Relaxed surfaces of BiIBa2 (R-3m)

Miller indices refer to the conventional cell with roughly a = 5.0 Å, c = 24.4 Å. A slab's termination, or an adsorbate's site, needn't be the most stable one. Unless it was free, the lattice is the bulk crystal's, which may come from another functional.

A (0001) slab (8 Ba, 4 Bi and 4 I atoms), relaxed in r2SCAN:
16
Lattice="5.1391 0 0 0 8.9011 0 0 0 32.4023" pbc="T T F"
I 0 0.131 8.1
Ba 2.57 7.601 10.118
Ba 0 2.805 10.344
Bi 0 5.935 11.908
Bi 2.57 1.477 12.196
Ba 2.57 4.536 13.812
Ba 0 8.811 13.927
I 0 3.015 16.172
I 2.57 7.369 16.231
Ba 2.57 1.574 18.475
Ba 0 5.849 18.59
Bi 0 0.007 20.207
Bi 2.57 4.45 20.494
Ba 2.57 7.58 22.058
Ba 0 2.783 22.284
I 2.57 1.353 24.303

A (0001) slab (4 Ba, 2 Bi and 2 I atoms), relaxed in r2SCAN with the first 3 atoms held:
8
Lattice="5.1391 0 0 -2.5695 4.4506 0 0 0 30.077" pbc="T T F"
Bi 2.57 1.484 12.051
Ba 0 0 13.876
I 0 2.967 16.201
I 0 0 8.111
Ba 0 2.967 9.882
Ba 2.57 1.484 18.328
Bi 0 0 20.291
Ba 0 2.967 21.994

A (10-14) slab (8 Ba, 4 Bi and 4 I atoms), relaxed in r2SCAN:
16
Lattice="5.1391 0 0 0 10.204 0 0 0 26.9526" pbc="T T F"
Bi 2.57 7.576 8.021
I 2.57 2.59 8.095
Ba 0 5.345 8.063
Ba 0 9.936 8.218
Ba 2.57 7.857 11.511
I 0 5.097 11.672
Bi 0 10.197 11.675
Ba 2.57 2.337 11.799
Ba 0 0.251 15.154
Bi 2.57 2.595 15.278
I 2.57 7.695 15.28
Ba 0 4.936 15.441
Ba 2.57 2.856 18.734
Bi 0 5.217 18.931
Ba 2.57 7.447 18.889
I 0 10.202 18.857

A (10-17) slab (24 Ba, 12 Bi and 12 I atoms), relaxed in r2SCAN:
48
Lattice="10.2781 0 0 -2.5695 13.2947 0 0 0 32.4734" pbc="T T F"
I -0.004 7.488 7.954
Ba 2.416 5.028 8.816
Ba 7.863 5.024 8.82
Bi 5.134 2.829 9.228
Bi 0.006 2.678 9.411
Ba 2.623 0.618 9.965
Ba 7.658 0.638 9.978
I 7.666 11.344 10.702
I 2.605 11.353 10.755
Ba -0.006 8.655 11.4
Ba 5.143 8.728 11.65
Bi 2.583 6.38 12.013
Bi 7.695 6.371 12.019
Ba 5.135 4.08 12.509
Ba 0.004 4.078 12.618
I 2.596 1.45 13.488
I 7.682 1.457 13.494
Ba 7.709 12.115 14.312
Ba 2.57 12.129 14.395
Bi 0 9.818 14.77
Bi 5.141 9.818 14.892
Ba 2.547 7.524 15.303
Ba 7.732 7.522 15.306
I 5.136 4.903 16.216
I 0.003 4.915 16.258
Ba 2.592 2.295 17.171
Ba 7.685 2.297 17.167
Bi 10.276 0.001 17.582
Bi 5.139 0.001 17.703
Ba 0 10.984 18.078
Ba 5.138 10.998 18.161
I 2.543 8.368 18.985
I 7.735 8.362 18.979
Ba 5.135 5.741 19.856
Ba 0.004 5.739 19.964
Bi 2.557 3.439 20.46
Bi 7.722 3.447 20.455
Ba -0.004 1.09 20.824
Ba 5.145 1.163 21.073
I -0.036 11.761 21.718
I 5.182 11.769 21.771
Ba 2.516 9.2 22.509
Ba 7.76 9.181 22.496
Bi 5.133 7.141 23.062
Bi 0.005 6.99 23.245
Ba 2.723 4.79 23.657
Ba 7.554 4.795 23.654
I 5.143 2.33 24.519

A (1 0 -1 10) slab (14 Ba, 7 Bi and 7 I atoms), relaxed in r2SCAN:
28
Lattice="5.1391 0 0 0 16.9997 0 0 0 30.5764" pbc="T T F"
Ba 0 8.702 8.03
Bi 2.57 6.624 8.798
I 0 15.279 8.928
Ba 0 4.612 9.871
Ba 2.57 13.121 10.052
Bi 0 10.721 10.779
I 2.57 2.301 11.002
Ba 2.57 8.577 11.79
Ba 0 16.755 12.185
I 0 6.133 13.123
Bi 2.57 14.563 13.166
Ba 0 12.39 13.919
Ba 2.57 3.628 14.428
Bi 0 1.464 15.288
I 2.57 9.964 15.288
Ba 2.57 16.3 16.149
Ba 0 7.539 16.658
Bi 2.57 5.366 17.41
I 0 13.795 17.454
Ba 0 3.173 18.392
Ba 2.57 11.351 18.786
I 2.57 0.627 19.575
Bi 0 9.207 19.798
Ba 2.57 6.808 20.524
Ba 0 15.316 20.705
I 0 4.65 21.648
Bi 2.57 13.305 21.778
Ba 0 11.227 22.547
